Relaxed surfaces of SiH2 (Cmcm)

Miller indices refer to the conventional cell with roughly a = 8.8 Å, b = 5.6 Å, c = 3.9 Å. A slab's termination, or an adsorbate's site, needn't be the most stable one. Unless it was free, the lattice is the bulk crystal's, which may come from another functional.

A (100) slab (8 H and 4 Si atoms), relaxed in RPBE:
12
Lattice="3.9077 0 0 0 5.8132 0 0 0 21.0847" pbc="T T F"
H 2.931 1.543 6.5
H 0.977 4.27 6.5
Si 2.931 0.658 7.712
Si 0.977 5.155 7.712
H 2.931 1.543 8.923
H 0.977 4.27 8.923
H 0.977 1.364 12.161
H 2.931 4.449 12.161
Si 0.977 2.249 13.373
Si 2.931 3.564 13.373
H 0.977 1.363 14.584
H 2.931 4.45 14.584
